Relaxed structures: P42/mnm MoO2(100) on I4/mcm BaTe2(112)

10 cells of MoO2(100) on 2 of BaTe2(112), with [010] along [1-10]; the film is strained by +3.7% and +0.2% in the plane and −2.8% along its normal. The learned potential PET-MAD placed the film on the substrate, for up to three pairs of terminations. DFT then relaxed up to 6 Å on each side of the interface, with the rest of the substrate held and the rest of the film rigid, and the same atoms of each slab alone.

The interface (28 Ba, 50 Mo, 100 O and 56 Te atoms), relaxed in r2SCAN+rVV10:
234
Lattice="0 10.1912 0 -13.5571 0 0 0 0 50.4" pbc="T T F"
Te -7.877 7.645 7.335
Te -1.099 7.645 7.335
Te -9.04 1.152 8.259
Te -2.261 1.152 8.259
Te -9.041 3.946 8.259
Te -2.263 3.946 8.259
Ba -12.47 5.148 8.404
Ba -5.691 5.148 8.404
Ba -12.468 10.141 8.406
Ba -5.689 10.141 8.406
Te -9.965 7.648 9.161
Te -3.186 7.648 9.161
Te -11.804 2.55 10.711
Te -5.025 2.55 10.711
Ba -9.432 0.016 11.652
Ba -2.653 0.016 11.652
Ba -9.434 5.083 11.651
Ba -2.655 5.083 11.651
Te -12.81 6.253 11.676
Te -6.032 6.253 11.676
Te -12.809 9.028 11.677
Te -6.03 9.028 11.677
Te -7.096 2.548 12.584
Te -0.318 2.548 12.584
Te -8.828 7.643 14.103
Te -2.049 7.643 14.103
Ba -13.266 0 15.024
Ba -6.488 0 15.024
Te -9.877 1.152 15.024
Te -3.098 1.152 15.024
Te -9.877 3.944 15.024
Te -3.098 3.944 15.024
Ba -13.266 5.096 15.024
Ba -6.488 5.096 15.024
Te -10.927 7.643 15.944
Te -4.148 7.643 15.944
Te -12.658 2.548 17.463
Te -5.88 2.548 17.463
Ba -10.318 0 18.384
Ba -3.54 0 18.384
Ba -10.318 5.096 18.384
Ba -3.54 5.096 18.384
Te -6.929 6.247 18.384
Te -0.15 6.247 18.384
Te -6.929 9.04 18.384
Te -0.15 9.04 18.384
Te -7.978 2.548 19.305
Te -1.2 2.548 19.305
Te -9.71 7.643 20.824
Te -2.931 7.643 20.824
Ba -7.37 0 21.744
Ba -0.592 0 21.744
Te -10.759 1.152 21.744
Te -3.981 1.152 21.744
Te -10.759 3.944 21.744
Te -3.981 3.944 21.744
Ba -7.37 5.096 21.744
Ba -0.592 5.096 21.744
Te -11.809 7.643 22.665
Te -5.03 7.643 22.665
Te -13.54 2.548 24.184
Te -6.762 2.548 24.184
Ba -10.926 10.147 24.944
Ba -4.114 10.15 24.957
Te -0.75 9.116 25.127
Ba -11.296 5.103 25.179
Ba -4.491 5.072 25.177
Te -1.124 6.335 25.265
Te -7.899 6.357 25.3
Te -7.559 9.149 25.252
Te -8.863 2.744 26.025
Te -2.027 2.745 26.11
Te -3.55 7.609 27.462
Te -12.067 1.242 27.747
Te -5.673 1.19 27.758
Te -10.619 7.548 27.75
Te -11.412 3.803 28.465
Te -4.744 3.677 28.607
Ba -8.155 5.138 28.625
Ba -1.554 0.192 28.706
Ba -9.006 0.284 28.782
Ba -1.129 5.211 28.808
Te -5.128 9.041 29.263
Te -12.521 8.146 29.759
O -7.948 6.404 30.845
O -5.204 6.37 30.821
O -10.53 1.123 30.867
O -13.411 1.162 30.867
O -7.877 1.153 30.914
O -5.223 1.191 30.932
O -2.458 1.194 30.89
O -2.449 6.106 30.919
O -13.426 5.242 31.077
O -10.48 5.687 31.095
Mo -12.202 6.464 31.947
Mo -11.971 1.377 32.196
Mo -3.897 6.457 32.21
Mo -6.55 6.553 32.244
Mo -9.257 1.389 32.306
Mo -6.532 1.363 32.319
Mo -3.835 1.421 32.263
Mo -1.111 1.36 32.319
Mo -9.229 6.366 32.284
Mo -1.024 6.381 32.266
O -10.595 7.572 32.95
O -10.644 2.601 33.023
O -7.875 2.649 33
O -5.197 2.613 33.047
O -2.455 2.653 33.002
O -2.516 7.633 33.011
O -7.913 7.728 33.049
O -13.299 2.572 33.053
O -13.321 7.624 33.147
O -5.173 7.688 33.079
O -11.944 10.118 33.323
O -11.965 5.116 33.429
O -6.513 5.074 33.381
O -3.824 5.053 33.355
O -9.27 10.113 33.389
O -6.519 10.085 33.433
O -1.121 10.051 33.41
O -3.827 10.165 33.378
O -9.205 4.996 33.511
O -1.077 5.045 33.536
Mo -10.742 3.99 34.547
Mo -13.202 9.024 34.542
Mo -10.648 8.998 34.524
Mo -13.192 3.991 34.563
Mo -7.76 3.969 34.584
Mo -5.22 3.961 34.577
Mo -2.519 3.967 34.585
Mo -7.938 9.044 34.586
Mo -5.077 9.05 34.58
Mo -2.58 9.03 34.551
O -9.232 2.879 35.509
O -1.115 2.863 35.535
O -1.121 7.965 35.535
O -11.946 2.818 35.6
O -6.51 2.82 35.593
O -3.835 2.838 35.57
O -11.936 7.902 35.593
O -9.264 7.907 35.555
O -3.819 7.898 35.604
O -6.53 7.957 35.554
O -13.297 0.291 35.82
O -10.6 0.285 35.821
O -7.894 0.282 35.833
O -2.478 0.292 35.828
O -2.476 5.38 35.846
O -5.163 0.297 35.851
O -13.295 5.384 35.874
O -10.614 5.381 35.862
O -7.862 5.384 35.852
O -5.179 5.401 35.85
Mo -11.952 1.384 36.911
Mo -9.241 1.384 36.911
Mo -6.529 1.384 36.911
Mo -3.818 1.384 36.911
Mo -1.107 1.384 36.911
Mo -11.952 6.48 36.911
Mo -9.241 6.48 36.911
Mo -6.529 6.48 36.911
Mo -3.818 6.48 36.911
Mo -1.107 6.48 36.911
O -13.307 2.458 38.011
O -10.596 2.458 38.011
O -7.885 2.458 38.011
O -5.173 2.458 38.011
O -2.462 2.458 38.011
O -13.307 7.554 38.011
O -10.596 7.554 38.011
O -7.885 7.554 38.011
O -5.173 7.554 38.011
O -2.462 7.554 38.011
O -11.953 5.01 38.248
O -9.241 5.01 38.248
O -6.53 5.01 38.248
O -3.819 5.01 38.248
O -1.107 5.01 38.248
O -11.953 10.106 38.248
O -9.241 10.106 38.248
O -6.53 10.106 38.248
O -3.819 10.106 38.248
O -1.107 10.106 38.248
Mo -13.309 3.919 39.25
Mo -10.597 3.919 39.25
Mo -7.886 3.919 39.25
Mo -5.175 3.919 39.25
Mo -2.463 3.919 39.25
Mo -13.309 9.015 39.25
Mo -10.597 9.015 39.25
Mo -7.886 9.015 39.25
Mo -5.175 9.015 39.25
Mo -2.463 9.015 39.25
O -11.952 2.885 40.447
O -9.24 2.885 40.447
O -6.529 2.885 40.447
O -3.818 2.885 40.447
O -1.106 2.885 40.447
O -11.952 7.98 40.447
O -9.24 7.98 40.447
O -6.529 7.98 40.447
O -3.818 7.98 40.447
O -1.106 7.98 40.447
O -13.31 0.259 40.718
O -10.598 0.259 40.718
O -7.887 0.259 40.718
O -5.175 0.259 40.718
O -2.464 0.259 40.718
O -13.31 5.355 40.718
O -10.598 5.355 40.718
O -7.887 5.355 40.718
O -5.175 5.355 40.718
O -2.464 5.355 40.718
Mo -11.957 1.419 41.589
Mo -9.245 1.419 41.589
Mo -6.534 1.419 41.589
Mo -3.822 1.419 41.589
Mo -1.111 1.419 41.589
Mo -11.957 6.514 41.589
Mo -9.245 6.514 41.589
Mo -6.534 6.514 41.589
Mo -3.822 6.514 41.589
Mo -1.111 6.514 41.589
O -13.314 1.542 42.931
O -10.603 1.542 42.931
O -7.891 1.542 42.931
O -5.18 1.542 42.931
O -2.468 1.542 42.931
O -13.314 6.638 42.931
O -10.603 6.638 42.931
O -7.891 6.638 42.931
O -5.18 6.638 42.931
O -2.468 6.638 42.931

The strained slab of P42/mnm MoO2(100) alone (50 Mo and 100 O atoms), relaxed in r2SCAN+rVV10:
150
Lattice="0 10.1912 0 -13.5571 0 0 0 0 25.6" pbc="T T F"
O -5.184 1.126 6.82
O -10.573 1.186 6.769
O -2.422 1.153 6.805
O -7.889 6.249 6.805
O -5.128 6.221 6.82
O -13.296 6.282 6.769
O -13.309 0.901 6.921
O -7.839 0.968 6.901
O -10.56 5.997 6.92
O -2.473 6.064 6.901
Mo -11.884 1.339 8.143
Mo -11.985 6.434 8.143
Mo -6.466 1.28 8.207
Mo -1.147 1.284 8.192
Mo -9.254 1.373 8.154
Mo -3.799 1.411 8.153
Mo -9.165 6.38 8.192
Mo -3.846 6.375 8.208
Mo -6.513 6.507 8.153
Mo -1.058 6.469 8.154
O -13.303 2.52 8.914
O -7.83 2.543 8.928
O -5.183 2.595 8.936
O -2.417 2.601 8.94
O -10.566 7.615 8.914
O -2.482 7.639 8.928
O -7.894 7.697 8.94
O -5.129 7.691 8.936
O -10.595 2.607 8.952
O -13.274 7.702 8.952
O -11.948 5.035 9.314
O -6.516 5.058 9.311
O -1.08 5.057 9.311
O -11.921 10.131 9.314
O -9.232 10.152 9.311
O -3.796 10.154 9.311
O -3.797 4.945 9.379
O -9.223 4.957 9.361
O -6.515 10.041 9.379
O -1.089 10.053 9.362
Mo -13.318 3.896 10.489
Mo -10.662 3.929 10.494
Mo -7.742 3.917 10.482
Mo -5.291 3.931 10.49
Mo -2.328 3.93 10.491
Mo -13.206 9.025 10.494
Mo -10.552 8.992 10.489
Mo -7.983 9.026 10.491
Mo -5.021 9.026 10.49
Mo -2.57 9.012 10.482
O -9.223 2.844 11.445
O -3.797 2.857 11.439
O -1.089 7.939 11.445
O -6.515 7.953 11.439
O -11.954 2.797 11.492
O -6.514 2.772 11.52
O -1.072 2.782 11.505
O -11.915 7.892 11.492
O -9.24 7.878 11.505
O -3.798 7.867 11.52
O -13.277 0.251 11.766
O -10.576 0.259 11.767
O -7.888 0.256 11.764
O -5.136 0.263 11.766
O -2.462 0.262 11.762
O -10.592 5.347 11.766
O -13.294 5.354 11.767
O -7.851 5.357 11.762
O -5.177 5.358 11.766
O -2.424 5.352 11.764
Mo -11.935 1.348 12.834
Mo -9.223 1.348 12.834
Mo -6.512 1.348 12.834
Mo -3.8 1.348 12.834
Mo -1.089 1.348 12.834
Mo -11.935 6.444 12.834
Mo -9.223 6.444 12.834
Mo -6.512 6.444 12.834
Mo -3.8 6.444 12.834
Mo -1.089 6.444 12.834
O -13.29 2.422 13.933
O -10.578 2.422 13.933
O -7.867 2.422 13.933
O -5.155 2.422 13.933
O -2.444 2.422 13.933
O -13.29 7.518 13.933
O -10.578 7.518 13.933
O -7.867 7.518 13.933
O -5.155 7.518 13.933
O -2.444 7.518 13.933
O -11.935 4.974 14.17
O -9.224 4.974 14.17
O -6.512 4.974 14.17
O -3.801 4.974 14.17
O -1.089 4.974 14.17
O -11.935 10.07 14.17
O -9.224 10.07 14.17
O -6.512 10.07 14.17
O -3.801 10.07 14.17
O -1.089 10.07 14.17
Mo -13.291 3.883 15.172
Mo -10.58 3.883 15.172
Mo -7.868 3.883 15.172
Mo -5.157 3.883 15.172
Mo -2.446 3.883 15.172
Mo -13.291 8.979 15.172
Mo -10.58 8.979 15.172
Mo -7.868 8.979 15.172
Mo -5.157 8.979 15.172
Mo -2.446 8.979 15.172
O -11.934 2.849 16.37
O -9.223 2.849 16.37
O -6.511 2.849 16.37
O -3.8 2.849 16.37
O -1.088 2.849 16.37
O -11.934 7.944 16.37
O -9.223 7.944 16.37
O -6.511 7.944 16.37
O -3.8 7.944 16.37
O -1.088 7.944 16.37
O -13.292 0.223 16.64
O -10.581 0.223 16.64
O -7.869 0.223 16.64
O -5.158 0.223 16.64
O -2.446 0.223 16.64
O -13.292 5.318 16.64
O -10.581 5.318 16.64
O -7.869 5.318 16.64
O -5.158 5.318 16.64
O -2.446 5.318 16.64
Mo -11.939 1.383 17.511
Mo -9.227 1.383 17.511
Mo -6.516 1.383 17.511
Mo -3.805 1.383 17.511
Mo -1.093 1.383 17.511
Mo -11.939 6.478 17.511
Mo -9.227 6.478 17.511
Mo -6.516 6.478 17.511
Mo -3.805 6.478 17.511
Mo -1.093 6.478 17.511
O -13.296 1.506 18.853
O -10.585 1.506 18.853
O -7.874 1.506 18.853
O -5.162 1.506 18.853
O -2.451 1.506 18.853
O -13.296 6.602 18.853
O -10.585 6.602 18.853
O -7.874 6.602 18.853
O -5.162 6.602 18.853
O -2.451 6.602 18.853
